Relaxed point defects in Ba2MgSeO6 (Fm-3m)

Each is one defect in a periodic cell, named by the atoms that it adds and removes. Nearby atoms may have rearranged, and its site needn't be the most stable one. Unless it was free, the lattice is the bulk crystal's, which may come from another functional.

Ba in place of one O atom (Ba13Mg6O35Se6, charge +3, atomic moments summing to 0.8 μB), loosely relaxed in r2SCAN:
60
Lattice="7.9676 -3.9838 3.9838 7.9676 3.9838 -3.9838 3.9838 7.9676 3.9838" pbc="T T T"
O 8.128 3.893 -1.879
Ba 10.042 6.1 -1.869
O 6.196 3.912 -0.144
O 7.998 5.751 -0.081
O 10.106 0.015 0.025
O 3.971 1.829 -0.024
O 12.006 1.805 0.023
O 8.007 2.106 -0.035
Se 8.048 3.912 -0.027
O 9.852 3.938 -0.021
O 14.136 3.929 0.025
Mg 11.968 3.98 -0.022
O 12 6.104 -0.001
O 10.159 7.949 0.001
Se 12.023 7.927 0.002
O 12.043 9.72 -0.018
Mg 15.09 0.665 0.727
Ba 6.059 5.66 1.734
Ba 9.987 -1.812 1.836
O 3.988 -0.019 1.846
O 12.001 0.001 1.822
O 8.004 3.924 1.786
O 15.952 3.962 1.845
O 11.998 7.928 1.827
Ba 9.98 5.934 1.948
Ba 9.996 9.889 1.941
Ba 6.025 1.971 2.02
Ba 9.961 1.998 2.025
Ba 13.963 5.962 1.971
O 4.037 3.936 2.124
O 7.904 7.934 2.106
Ba 14.014 9.784 2.142
O 7.971 -0.016 2.178
Ba 13.751 2.25 2.19
O 11.922 4.022 2.166
O 15.912 7.944 2.168
Ba 5.425 7.777 3.783
Mg 11.918 -0.062 3.942
O 17.687 7.847 3.893
O 8.059 -1.863 3.997
Se 7.995 0.026 4.003
O 9.813 -0.019 3.991
O 7.988 1.824 4
O 11.927 2.157 3.996
O 5.88 3.94 3.965
Mg 7.991 3.947 4.019
O 10.107 4.011 4.002
Se 11.914 4.036 4.01
O 13.78 4.01 4.02
Mg 15.961 4.029 3.985
O 11.94 5.844 3.983
O 7.909 6.088 3.963
O 15.899 6.127 3.989
O 9.941 7.943 3.959
Mg 12.001 7.947 3.957
Se 15.927 7.944 3.982
Se 8.241 7.956 3.984
O 11.965 4.004 5.788
Ba 10.017 1.976 5.986
Ba 9.975 5.955 5.969

Mg in place of one O atom (Ba12Mg7O35Se6, charge +2), loosely relaxed in r2SCAN:
60
Lattice="7.9676 -3.9838 3.9838 7.9676 3.9838 -3.9838 3.9838 7.9676 3.9838" pbc="T T T"
Ba 9.943 1.996 -1.972
Ba 10.08 5.936 -1.462
O 13.799 -0.031 0.032
O 11.957 1.8 0.011
Mg 1.929 1.9 0.039
O 7.891 2.189 -0.031
O 6.163 3.945 0
O 14.097 3.949 0.047
O 7.921 5.65 -0.011
Se 4.063 -0.146 0.149
O 5.864 -0.036 0.084
O 3.832 2.107 0.107
O 9.669 3.891 0.094
Mg 12.042 3.855 0.094
Mg 3.982 4.035 0.072
O 11.973 6.126 0.15
O 10.104 7.962 0.105
Se 11.953 8.017 0.104
O 11.886 9.813 0.107
O 1.638 0.054 0.32
Se 7.898 3.912 0.334
O 11.919 -0.056 1.787
O 15.938 3.913 1.868
O 7.909 7.905 1.906
O 11.916 7.997 1.918
Ba 9.957 1.875 2.031
Ba 13.925 1.951 2.002
O 7.885 3.927 2.025
Ba 13.919 5.968 1.956
O 4.002 -0.054 2.06
Ba 5.855 1.961 2.06
O 11.897 3.885 2.115
Ba 9.936 5.987 2.087
Ba 5.958 6.064 2.099
Ba 9.771 9.863 2.053
O 7.94 -0.018 2.168
O 15.956 7.982 2.163
O 3.969 3.989 2.269
Se 11.899 3.901 3.926
O 13.733 3.903 3.886
Mg 15.929 3.992 3.937
O 11.907 5.758 3.905
O 15.944 6.135 3.901
O 14.074 7.966 3.926
O 7.96 -1.858 4
O 9.765 -0.116 4.012
Se 7.916 -0.007 4.007
O 7.955 1.791 4.021
O 11.935 2.075 3.973
O 10.099 3.903 3.96
Mg 11.919 7.952 3.983
Se 15.944 7.973 3.96
Mg 7.959 3.945 4.102
O 5.8 4.018 4.069
O 8 5.999 4.07
Ba 13.955 5.913 5.506
O 11.947 3.945 5.742
Ba 9.929 1.916 5.978
Ba 9.99 5.935 5.999
Mg 11.776 3.869 7.717

Mg in place of one O atom (Ba12Mg7O35Se6, charge +4), loosely relaxed in r2SCAN:
60
Lattice="7.9676 -3.9838 3.9838 7.9676 3.9838 -3.9838 3.9838 7.9676 3.9838" pbc="T T T"
Ba 6.037 2.041 -2.022
Ba 9.934 6.034 -1.969
O 8.034 3.983 -1.831
Ba 9.937 1.987 -1.489
O 6.124 3.992 -0.079
O 7.986 5.885 -0.057
O 5.918 0.006 0.001
Se 4.236 0.076 0.04
Mg 15.678 0.077 -0.013
O 3.985 1.811 0.014
Se 7.97 4.027 0.005
O 14.106 3.987 -0.021
O 11.95 6.14 0.002
Se 11.941 7.897 0.004
O 10.158 8.054 0.002
O 12.205 10.057 -0.014
Mg 8.01 -0.05 0.104
O 10.1 -0.036 0.067
O 11.965 1.836 0.062
O 7.941 2.178 0.072
O 9.812 4.039 0.057
Mg 11.999 4.027 0.128
Ba 5.894 6.011 1.461
O 3.834 0.034 1.731
O 11.964 -0.033 1.831
O 15.944 3.985 1.794
O 7.909 4.085 1.824
O 11.987 8.028 1.778
Ba 13.931 2.024 1.937
Ba 5.965 -2.008 2.039
Ba 9.963 2.003 2.038
Ba 6.033 2.051 2.031
Ba 9.926 5.98 1.972
Ba 13.962 5.993 1.995
O 11.91 4.057 2.149
O 7.965 -0.006 2.163
O 4.029 4.032 2.204
O 15.902 7.984 2.188
O 7.738 7.94 2.363
Mg 15.924 4.068 3.8
Mg 11.896 -0.01 3.873
O 11.901 2.19 3.903
Se 11.914 4.063 3.945
O 13.78 4.051 3.91
O 7.994 -1.875 3.978
Se 7.982 -0.002 3.971
O 9.817 -0.025 3.977
O 7.996 1.821 3.982
Mg 8.094 3.825 4.036
O 5.893 3.962 3.992
O 10.099 4.042 3.989
Mg 6.084 5.796 3.95
O 11.916 5.863 3.972
O 15.948 6.116 3.993
Se 15.936 7.936 4.013
O 17.735 7.952 3.983
O 7.905 6.199 4.064
O 11.972 4.011 5.79
Ba 13.914 6.003 5.942
Ba 9.999 2.003 5.961

Mg in place of one O atom (Ba12Mg7O35Se6, charge -2), loosely relaxed in r2SCAN:
60
Lattice="7.9676 -3.9838 3.9838 7.9676 3.9838 -3.9838 3.9838 7.9676 3.9838" pbc="T T T"
O 8.651 3.868 -2.565
Ba 6.106 2.011 -2.009
Ba 9.959 6.001 -1.928
Ba 10.017 1.844 -1.643
Se 3.959 0.183 -0.068
O 5.985 3.916 -0.116
O 8.047 5.978 -0.055
Mg 7.974 -0.033 0.041
Mg 15.566 0.448 -0.014
O 4.012 1.973 -0.032
Se 8.088 3.911 0.032
Mg 11.98 4.031 0.006
O 11.894 6.092 0.049
Se 11.982 7.89 0.008
O 10.154 7.991 -0.002
O 12.075 9.645 -0.001
O 10.141 -0.065 0.09
Se 11.969 -0.048 0.053
O 11.998 1.795 0.08
O 7.976 1.911 0.058
O 14.074 4.052 0.059
O 9.979 3.922 0.153
Ba 6.011 5.8 1.581
O 11.996 -0.048 1.825
O 7.955 3.944 1.79
O 15.969 4.073 1.826
O 11.961 7.908 1.859
O 3.998 0.024 1.974
Ba 5.955 1.987 1.958
Ba 9.89 5.986 2.006
Ba 13.962 5.988 2.015
O 8.002 8.067 2.046
Ba 9.965 2.011 2.091
Ba 13.926 2.034 2.07
O 7.909 0.024 2.177
O 3.998 3.904 2.154
O 11.956 4.033 2.153
O 15.941 7.95 2.223
Mg 11.94 -0.023 3.933
O 11.914 1.958 3.906
O 13.912 4.035 3.885
Se 11.993 4.063 3.916
Mg 5.584 6.973 3.945
O 7.9 -1.694 4.006
O 9.77 0.01 3.974
Se 7.939 0.078 3.999
O 7.961 1.878 3.977
O 5.816 3.809 3.986
Mg 7.853 4.023 3.967
Mg 15.989 4.035 3.976
O 9.83 4.092 3.995
O 7.411 6.001 3.954
O 11.939 5.983 4.011
O 15.994 6.127 3.993
O 9.691 7.923 3.964
O 17.755 7.951 3.99
Ba 10.077 2.043 5.927
Ba 9.805 6.039 5.884
Ba 13.924 5.998 5.946
O 12.588 3.868 6.49

Mg in place of one O atom (Ba12Mg7O35Se6, charge +3, atomic moments summing to 0.8 μB), relaxed in r2SCAN:
60
Lattice="7.9676 -3.9838 3.9838 7.9676 3.9838 -3.9838 3.9838 7.9676 3.9838" pbc="T T T"
Ba 5.882 1.954 -1.949
Ba 9.954 1.963 -1.928
Ba 9.98 5.959 -1.416
O 11.98 1.789 0.015
Mg 1.926 1.924 0.049
O 14.091 3.897 0.033
Mg 3.995 4.017 0.036
O 1.999 0.023 0.101
Se 3.964 -0.047 0.068
O 5.752 0.022 0.055
O 3.841 1.847 0.085
O 7.904 2.085 0.056
O 6.056 3.941 0.061
O 9.83 3.909 0.126
Mg 11.97 3.864 0.093
O 7.908 5.858 0.116
O 11.958 6.131 0.131
O 10.084 7.989 0.125
Se 11.951 8.001 0.098
O 11.919 9.836 0.09
Se 7.901 3.909 0.235
O 11.93 -0.062 1.812
O 15.938 3.895 1.834
O 3.922 -0.007 1.88
O 11.935 8 1.899
Ba 9.953 1.902 2.019
Ba 13.923 1.948 2.036
O 7.907 3.93 1.957
Ba 5.932 5.97 2.034
Ba 13.92 5.954 1.964
Ba 5.897 1.957 2.074
O 11.92 3.902 2.144
Ba 9.932 5.963 2.09
O 7.956 -0.097 2.204
O 7.867 7.994 2.246
O 15.962 7.956 2.155
O 3.931 3.967 2.259
Se 11.897 3.916 3.937
O 13.753 3.931 3.928
O 11.894 5.788 3.915
O 15.948 6.095 3.935
O 14.098 7.966 3.927
O 7.991 -1.983 4.04
O 9.811 -0.146 4.009
Se 7.912 -0.029 4.013
O 7.966 1.755 4.001
O 11.92 2.099 3.988
O 10.084 3.928 3.975
O 5.798 4.007 4.046
Mg 15.889 3.971 3.996
O 7.904 6.138 4.036
O 17.795 7.923 4.011
Mg 11.875 7.981 3.96
Se 15.958 7.955 3.968
Mg 7.948 3.951 4.06
Ba 13.906 5.975 5.504
O 11.942 3.97 5.744
Ba 9.926 1.921 5.98
Ba 9.944 5.943 5.977
Mg 11.841 3.875 7.685

Mg in place of one O atom (Ba12Mg7O35Se6, charge -1, atomic moments summing to 0.9 μB), loosely relaxed in r2SCAN:
60
Lattice="7.9676 -3.9838 3.9838 7.9676 3.9838 -3.9838 3.9838 7.9676 3.9838" pbc="T T T"
O 8.549 3.856 -2.481
Ba 9.972 6 -1.955
Ba 10.017 1.828 -1.646
O 6.136 3.924 -0.161
Se 3.973 0.175 -0.076
O 8.039 5.859 -0.075
Mg 7.976 -0.024 0.042
Mg 15.543 0.461 0.008
O 4.062 1.981 -0.048
O 7.974 1.993 0.048
Mg 11.971 4.026 -0.001
O 14.078 4.053 0.049
O 11.897 6.085 0.043
Se 11.988 7.882 0.004
O 10.151 7.971 -0.025
O 12.068 9.638 -0.012
O 10.13 -0.055 0.098
Se 11.965 -0.041 0.052
O 11.984 1.81 0.081
Se 8.057 3.915 0.054
O 9.91 3.922 0.124
Ba 5.997 5.825 1.614
O 12.002 -0.04 1.828
O 7.942 3.952 1.798
O 15.97 4.058 1.831
O 11.953 7.904 1.864
Ba 10.085 9.961 1.935
O 3.974 0.023 1.967
Ba 5.949 1.971 1.987
Ba 13.911 2.058 2.048
Ba 9.899 5.989 2.01
Ba 13.968 5.986 2.012
O 8.005 8.026 2.026
Ba 9.975 2.01 2.11
O 4.017 3.899 2.139
O 11.943 4.037 2.144
O 7.916 0.04 2.162
O 15.933 7.956 2.219
Mg 11.934 -0.034 3.923
O 11.946 1.925 3.912
O 13.919 4.027 3.886
Se 11.987 4.078 3.908
O 7.909 -1.688 3.986
O 9.772 0.01 3.973
Se 7.945 0.081 3.998
O 7.967 1.878 3.986
O 5.819 3.813 3.993
Mg 7.859 4.031 3.99
Mg 15.988 4.041 3.956
O 9.849 4.098 3.996
O 7.411 6.03 3.966
O 11.944 5.967 4.009
O 15.986 6.135 3.994
Mg 5.558 6.99 4.005
O 9.704 7.917 3.964
O 17.739 7.96 3.977
Ba 10.08 2.042 5.924
Ba 9.808 6.048 5.895
Ba 13.936 5.997 5.949
O 12.607 3.882 6.542

Mg in place of one Se atom (Ba12Mg7O36Se5, charge -4), loosely relaxed in r2SCAN:
60
Lattice="7.9676 -3.9838 3.9838 7.9676 3.9838 -3.9838 3.9838 7.9676 3.9838" pbc="T T T"
Mg 8.005 4.011 -3.947
Ba 10.053 6.063 -1.9
O 7.979 4.015 -1.818
O 2.165 0.024 0.003
O 5.806 0.005 0.022
Mg 7.935 0.037 0.025
Se 11.954 0.018 0.018
O 13.769 0.054 0.034
O 3.994 1.819 -0.03
O 11.949 1.871 0.029
O 7.962 2.167 0.027
Mg 4.021 3.947 -0.027
O 14.121 3.931 -0.035
O 6.149 3.981 -0.024
Se 7.97 3.987 0.001
O 9.791 3.963 -0.004
Mg 11.919 3.96 -0.038
O 7.946 5.806 0.01
O 11.958 5.88 -0.004
O 9.853 7.972 -0.004
Mg 11.954 7.965 0
O 11.949 10.061 0.004
O 10.138 0.035 0.052
O 3.978 -0.027 1.818
O 7.994 3.995 1.821
O 15.914 3.957 1.788
O 11.958 0.031 1.871
O 3.983 3.98 1.892
Ba 10.049 6.072 1.896
Ba 13.859 6.075 1.891
Ba 10.055 9.869 1.906
Ba 13.852 9.876 1.899
Ba 9.943 2.012 1.996
Ba 13.963 1.999 2.01
O 7.966 -0.03 2.111
Ba 5.889 2.083 2.076
Ba 5.89 5.88 2.089
O 11.958 7.972 2.09
O 11.954 3.968 2.167
O 7.945 7.959 2.161
O 15.96 7.995 2.193
O 9.785 -0.034 3.929
O 7.975 -1.869 3.952
Se 7.969 -0.017 3.963
O 7.994 1.792 3.956
O 11.953 2.169 3.966
O 6.086 3.98 3.987
Mg 8.01 3.999 3.968
O 10.101 3.982 3.986
Se 11.953 3.984 3.983
O 13.806 3.986 3.981
Mg 15.896 3.967 4
O 11.953 5.8 3.998
O 7.994 6.147 3.974
O 15.915 6.177 4.01
Se 7.97 7.967 3.981
O 11.953 4 5.799
Ba 9.948 5.972 5.955
Ba 13.96 5.957 5.967
Ba 10.051 1.89 6.077

Mg in place of one Se atom (Ba12Mg7O36Se5, charge -3, atomic moments summing to 0.9 μB), relaxed in r2SCAN:
60
Lattice="7.9676 -3.9838 3.9838 7.9676 3.9838 -3.9838 3.9838 7.9676 3.9838" pbc="T T T"
Ba 10.043 6.048 -1.912
O 7.98 4.004 -1.828
Mg 0.034 0.034 0.019
O 2.168 0.027 0.004
Se 3.987 0.004 0.001
O 5.807 0.006 0.024
Mg 7.94 0.021 0.034
O 10.138 0.025 0.042
Se 11.954 0.016 0.016
O 13.771 0.044 0.024
O 3.998 1.829 -0.021
O 11.948 1.864 0.023
O 7.958 2.157 0.019
O 14.121 3.941 -0.025
Mg 4.017 3.964 -0.034
O 6.15 3.979 -0.025
Se 7.97 3.982 -0.003
O 9.789 3.96 -0.005
Mg 11.922 3.951 -0.021
O 7.953 5.805 0.002
O 11.956 5.892 0.004
O 9.863 7.971 -0.004
Mg 11.953 7.968 0
O 11.952 10.044 -0.005
O 3.976 -0.018 1.827
O 7.985 3.988 1.821
O 15.919 3.964 1.796
O 11.96 0.023 1.863
O 3.986 3.988 1.907
Ba 10.02 6.047 1.921
Ba 13.886 6.047 1.919
Ba 10.046 9.878 1.918
Ba 13.864 9.89 1.913
Ba 9.942 2.005 1.99
Ba 13.963 1.993 2.005
O 7.964 -0.022 2.119
Ba 5.897 2.072 2.066
Ba 5.921 5.91 2.06
O 11.956 7.964 2.077
O 11.953 3.971 2.167
O 7.954 7.967 2.161
O 15.955 7.989 2.186
O 9.787 -0.025 3.94
O 7.977 -1.863 3.961
Se 7.97 -0.016 3.966
O 7.988 1.798 3.964
O 11.952 2.169 3.969
O 6.076 3.982 3.987
Mg 8.02 3.995 3.974
O 10.103 3.983 3.984
Se 11.953 3.984 3.983
O 13.802 3.987 3.98
Mg 15.885 3.973 3.993
O 11.953 5.8 3.995
O 7.988 6.148 3.981
O 15.92 6.171 4.003
O 11.952 3.997 5.799
Ba 10.02 1.919 6.048
Ba 9.948 5.978 5.963
Ba 13.96 5.964 5.973

Se in place of one O atom (Ba12Mg6O35Se7, charge +2, atomic moments summing to 1.6 μB), loosely relaxed in r2SCAN:
60
Lattice="7.9676 -3.9838 3.9838 7.9676 3.9838 -3.9838 3.9838 7.9676 3.9838" pbc="T T T"
Ba 5.999 2.007 -2.006
Ba 9.947 1.877 -1.877
Ba 9.955 6.097 -1.874
O 7.961 3.992 -1.846
Se 1.931 -0.015 0.02
Se 4.255 0.025 -0.021
O 5.974 0 0
Mg 8.006 -0.003 0.004
O 10.076 -0.007 0.006
Se 11.905 -0.004 0.004
O 13.681 -0.002 0.002
O 4.095 1.83 -0.008
O 11.92 1.825 0.005
O 7.979 2.157 0.002
O 6.145 3.975 -0.023
Se 7.996 3.98 -0.005
O 9.821 3.987 -0.031
Mg 11.965 3.969 0.003
O 14.104 3.96 -0.001
O 7.978 5.818 -0.002
O 11.977 6.143 0
O 10.127 7.99 0.011
Se 11.978 7.974 0.005
O 11.944 9.814 -0.008
O 4.061 0.011 1.803
O 11.921 0 1.83
O 7.993 3.985 1.825
O 15.925 3.979 1.837
O 11.963 7.967 1.828
Ba 9.939 -1.888 1.888
Ba 5.97 5.859 1.872
Ba 5.983 -2.002 2.002
Ba 6.022 2.022 2.028
Ba 9.959 2.005 2.013
Ba 13.921 2.017 2.013
Ba 10.005 5.941 1.964
Ba 13.942 5.954 1.979
O 7.965 -0.003 2.161
O 3.994 3.986 2.15
O 11.956 3.976 2.16
O 8.075 7.978 2.157
O 15.905 7.962 2.158
O 7.953 -1.862 3.991
Se 7.967 0 3.986
O 9.798 -0.033 3.992
Mg 11.934 -0.011 3.958
O 7.972 1.823 3.991
O 11.942 2.146 3.988
O 5.837 4.016 3.981
Mg 7.98 3.981 3.999
O 10.119 3.984 4.005
Se 11.95 3.98 3.984
O 13.781 3.975 4.017
Mg 15.917 4.01 3.996
O 11.948 5.806 3.987
O 15.905 6.138 3.984
O 8.041 6.168 3.975
Mg 19.51 7.955 3.982
O 11.935 3.974 5.845
Ba 9.935 1.968 5.949

Se in place of one O atom (Ba12Mg6O35Se7, charge +4), loosely relaxed in r2SCAN:
60
Lattice="7.9676 -3.9838 3.9838 7.9676 3.9838 -3.9838 3.9838 7.9676 3.9838" pbc="T T T"
O 11.139 3.733 -2.128
Ba 9.83 6.06 -1.939
O 8.029 4.063 -1.736
Ba 9.762 1.608 -1.559
Se 4.583 0.406 -0.393
O 4.222 2.043 -0.147
O 11.891 5.899 -0.1
O 10.233 8.025 -0.075
O 11.902 1.767 0.031
O 14.056 3.944 -0.038
O 6.128 4.006 -0.029
Se 11.954 7.611 -0.049
O 7.905 2.182 0.1
Mg 11.811 3.843 0.129
Se 7.968 4.008 0.05
O 7.984 5.885 0.075
Mg 8.091 -0.187 0.219
O 9.762 3.976 0.151
O 11.896 7.831 1.689
O 12.03 -0.06 1.809
O 15.886 3.971 1.824
Ba 5.898 5.855 1.762
Ba 10.252 10.142 1.792
O 7.885 4.013 1.899
O 8.245 8.146 1.941
Ba 6.062 2.012 1.995
Ba 13.917 2.012 2.002
Ba 9.933 5.879 1.996
Ba 13.927 5.868 2.017
Ba 9.914 1.985 2.066
O 7.928 -0.035 2.176
O 3.998 3.958 2.182
O 11.909 3.979 2.186
O 15.859 7.923 2.19
Mg 7.698 -3.704 3.791
O 10.217 8.145 3.773
Mg 11.955 0.075 3.852
Mg 15.9 4.012 3.905
O 17.76 7.987 3.899
O 7.966 -1.831 3.976
Se 7.928 -0.014 3.976
O 9.773 -0.033 3.985
O 7.928 1.81 3.992
O 11.881 2.143 3.977
O 5.717 3.878 3.973
Mg 7.862 3.887 4.012
O 10.054 4.006 4.011
Se 11.902 3.986 3.998
O 13.746 3.974 4.011
O 11.9 5.796 4.015
O 7.473 5.951 4.016
O 16.009 6.103 3.985
Se 15.945 7.897 4.012
O 14.085 7.783 4.14
O 4.905 6.716 4.215
Se 6.52 7.357 4.283
O 11.917 3.969 5.814
Ba 9.912 1.977 5.902
Ba 9.805 5.986 5.937
Ba 13.95 5.961 5.967

Se in place of one O atom (Ba12Mg6O35Se7, charge -2), loosely relaxed in r2SCAN:
60
Lattice="7.9676 -3.9838 3.9838 7.9676 3.9838 -3.9838 3.9838 7.9676 3.9838" pbc="T T T"
Ba 5.957 1.963 -1.962
Ba 9.991 1.943 -1.943
Ba 10.003 6.039 -1.921
O 7.921 3.975 -1.815
Se 1.891 0.021 -0.021
O 6.087 -0.006 0.005
Mg 8.034 0.011 -0.011
O 10.081 0.001 -0.001
Se 11.91 -0.001 0.001
O 13.702 -0.002 0.002
O 11.933 1.815 0.014
O 4.118 2.016 0.007
O 7.984 2.136 -0.002
Mg 3.996 3.982 0.002
O 6.126 3.972 -0.006
Se 7.963 3.97 -0.017
O 9.811 3.981 -0.015
Mg 11.96 3.99 0.008
O 14.088 4.028 0.049
O 7.969 5.819 -0.014
O 11.96 6.147 0.016
Mg 7.98 7.966 0.001
O 10.11 7.974 0.011
Se 11.947 7.984 0.014
O 11.905 9.783 0.009
O 11.924 0.009 1.817
O 7.976 3.967 1.821
O 11.968 7.97 1.848
Ba 9.966 -1.933 1.934
O 15.936 4.012 1.884
Ba 6.019 5.905 1.928
Ba 5.961 -1.969 1.969
O 4.127 0.009 2.028
Ba 5.967 2 2.001
Ba 9.945 2.002 1.996
Ba 13.934 2.015 2.02
Ba 9.953 5.966 1.983
Ba 13.929 5.972 1.982
O 8.103 7.96 1.969
O 3.985 3.999 2.149
O 11.953 3.96 2.12
O 7.96 0.023 2.162
O 15.917 7.954 2.169
O 10.104 3.935 3.939
O 7.908 -1.788 4.009
Se 7.947 0.01 4.003
O 9.793 0.008 4.001
O 7.969 1.863 4.008
O 11.953 2.1 3.956
O 5.827 3.999 3.986
Mg 7.976 3.976 3.978
Se 11.931 3.964 3.974
O 13.778 3.967 3.976
O 11.944 5.806 3.961
O 8.111 5.94 3.974
O 15.908 6.151 3.975
Mg 19.536 7.936 4.012
Se 8.219 7.969 3.981
O 11.892 3.959 5.773
Ba 9.949 1.964 5.951

Se in place of one O atom (Ba12Mg6O35Se7, charge +1, atomic moments summing to 0.8 μB), loosely relaxed in r2SCAN:
60
Lattice="7.9676 -3.9838 3.9838 7.9676 3.9838 -3.9838 3.9838 7.9676 3.9838" pbc="T T T"
Ba 9.949 6.086 -1.895
O 7.945 3.998 -1.839
Se 4.258 0.001 0
O 5.989 0.005 -0.005
Mg 8.005 -0.001 0.003
O 10.078 -0.005 0.006
Se 11.908 -0.004 0.005
O 13.694 -0.004 0.005
O 4.129 1.83 0.005
O 11.926 1.823 0.008
O 7.979 2.16 -0.002
O 6.136 3.981 -0.011
Se 7.986 3.984 -0.013
O 9.817 3.992 -0.035
Mg 11.969 3.974 -0.015
O 14.086 3.998 0.011
O 7.972 5.823 -0.002
O 11.972 6.147 -0.007
O 10.109 7.968 0.006
Se 11.962 7.978 0
O 11.916 9.796 -0.015
O 4.118 0.006 1.829
O 11.923 -0.001 1.832
O 7.991 3.989 1.82
O 11.959 7.966 1.826
Ba 9.927 -1.902 1.91
O 15.92 3.993 1.852
Ba 5.966 5.869 1.887
Ba 5.994 -2.001 2.003
Ba 6.02 2.023 2.028
Ba 9.954 2.004 2.011
Ba 13.92 2.021 2.014
Ba 10.005 5.939 1.962
Ba 13.936 5.958 1.98
Ba 9.979 9.969 1.981
O 3.985 3.984 2.142
Ba 13.934 9.858 2.086
O 7.958 0.007 2.162
O 11.955 3.971 2.154
O 8.092 7.962 2.155
O 15.91 7.959 2.161
O 7.921 -1.822 4.005
Se 7.949 0 3.994
O 9.792 -0.022 3.996
Mg 11.936 -0.028 3.962
O 7.97 1.833 3.996
O 11.941 2.132 3.98
O 5.829 4.016 3.975
Mg 7.987 4.001 3.995
O 10.109 3.969 3.98
Se 11.938 3.971 3.988
O 13.777 3.97 4.011
Mg 15.918 4.005 4.01
O 11.945 5.802 3.983
O 8.122 6.138 3.978
O 15.906 6.138 3.987
Se 5.937 7.953 3.997
Mg 19.536 7.968 3.973
O 11.914 3.961 5.818
Ba 9.934 1.967 5.948

Se in place of one O atom (Ba12Mg6O35Se7, charge -1, atomic moments summing to 0.8 μB), loosely relaxed in r2SCAN:
60
Lattice="7.9676 -3.9838 3.9838 7.9676 3.9838 -3.9838 3.9838 7.9676 3.9838" pbc="T T T"
Ba 5.982 1.983 -1.984
Ba 9.961 1.92 -1.92
Ba 9.962 6.062 -1.904
O 7.921 3.984 -1.826
Se 1.94 0.012 -0.008
Se 4.237 0.001 -0.001
O 6.011 -0.002 0.001
Mg 8.008 0.005 -0.005
O 10.076 -0.001 0
Se 11.91 -0.002 0.002
O 13.705 -0.003 0.003
O 11.931 1.827 0.01
O 4.156 1.9 0.006
O 7.981 2.136 0.001
Mg 3.987 3.95 -0.006
O 6.118 3.966 -0.007
Se 7.963 3.976 -0.015
O 9.818 3.985 -0.024
Mg 11.964 3.983 -0.026
O 14.077 4.016 0.03
O 7.963 5.83 -0.003
O 11.965 6.138 0.002
Mg 7.971 7.974 0.034
O 10.102 7.975 0.018
Se 11.947 7.983 0.008
O 11.906 9.794 -0.001
O 11.923 0.005 1.83
O 7.981 3.982 1.83
O 11.965 7.967 1.847
Ba 9.939 -1.917 1.917
O 4.159 0.005 1.905
O 15.926 4.001 1.874
Ba 5.979 5.887 1.905
Ba 5.984 -1.986 1.986
Ba 5.998 2.016 2.017
Ba 9.948 2.001 2
Ba 13.924 2.017 2.023
Ba 9.98 5.951 1.968
Ba 13.932 5.967 1.982
O 3.979 3.987 2.137
O 11.955 3.965 2.13
O 8.139 7.962 2.084
O 7.958 0.013 2.153
O 15.915 7.957 2.157
O 7.903 -1.811 4.003
Se 7.947 0.003 3.999
O 9.801 -0.013 3.995
O 7.971 1.853 4.003
O 11.942 2.11 3.967
O 5.834 4.008 3.983
Mg 7.98 4.01 3.985
O 10.093 3.954 3.952
Se 11.93 3.968 3.981
O 13.785 3.973 3.998
O 11.942 5.815 3.971
O 8.143 6.063 3.979
O 15.907 6.138 3.979
Mg 19.557 7.952 3.994
O 11.887 3.964 5.795
Ba 9.94 1.96 5.951

Se in place of one Ba atom (Ba11Mg6O36Se7, charge +2), loosely relaxed in r2SCAN:
60
Lattice="7.9676 -3.9838 3.9838 7.9676 3.9838 -3.9838 3.9838 7.9676 3.9838" pbc="T T T"
Ba 9.915 2.014 -1.963
O 7.921 3.962 -1.791
Mg 8.113 7.821 -0.205
O 11.96 1.827 -0.024
O 7.938 2.127 0.037
O 14.096 3.907 -0.006
O 6.105 3.975 0.038
Se 7.972 4.002 0.001
O 9.769 3.954 0.03
Mg 4.094 4.073 0.027
Mg 11.794 4.087 -0.049
O 7.925 5.816 0.034
O 11.981 6.143 0.011
O 10.122 7.993 0.008
Se 11.937 7.951 -0.022
O 11.962 9.822 0.015
Se 4.128 -0.054 0.095
O 5.851 0.074 0.061
Mg 11.845 11.852 0.055
O 1.936 0.359 0.173
O 3.777 1.909 0.223
Se 1.992 1.99 0.988
O 4.009 -0.03 1.835
O 11.946 -0.018 1.811
O 15.929 4.014 1.774
O 11.936 7.978 1.825
O 7.955 3.989 1.86
Ba 9.96 5.965 1.912
Ba 9.983 1.998 1.951
Ba 13.924 1.957 2.022
Ba 5.959 2.077 2.021
Ba 5.97 5.995 1.992
Ba 13.91 6.01 2.003
Ba 9.958 9.977 1.97
O 11.928 3.988 2.134
O 15.946 7.969 2.127
O 4.017 4.017 2.172
O 8.055 -0.113 2.295
O 7.918 8.058 2.351
O 13.78 3.967 3.938
O 15.959 6.128 3.942
Mg 11.982 7.999 3.873
Se 7.843 0.044 4.022
O 8.049 1.771 3.967
O 11.92 2.142 3.97
O 5.841 4 4.005
Mg 7.962 3.999 3.982
O 10.097 3.988 3.974
Se 11.931 3.984 3.955
O 11.926 5.842 3.96
O 7.916 6.185 4.024
O 14.09 7.973 3.953
Se 15.943 7.973 3.955
O 17.787 7.976 3.967
O 10.027 -0.384 4.129
O 8.185 -1.93 4.184
O 11.959 3.993 5.796
Ba 13.972 5.95 5.758
Ba 9.997 1.973 5.991
Ba 9.984 5.896 5.986
